Relaxed structures from a DFT study of gaseous SCl2; name: sulfur dichloride

They can include metastable forms and fragments. An ion may have rearranged or come apart. Learned potentials proposed many of the starting structures.

The neutral form of SCl2 (2 Cl and 1 S atoms, singlet), relaxed in ωB97X-D3(BJ):
3
pbc="F F F"
S -0.442 0.316 -0.636
Cl -0.66 0.649 1.332
Cl 1.102 -0.965 -0.696

The cation of SCl2 (2 Cl and 1 S atoms, charge +1, doublet), relaxed in ωB97X-D3(BJ):
3
pbc="F F F"
S -0.392 0.308 -0.583
Cl -0.659 0.649 1.291
Cl 1.051 -0.957 -0.708

The anion of SCl2 (2 Cl and 1 S atoms, charge -1, doublet), relaxed in ωB97X-D3(BJ):
3
pbc="F F F"
S 0.139 0.142 -0.327
Cl 1.964 -0.346 0.936
Cl -2.104 0.204 -0.609
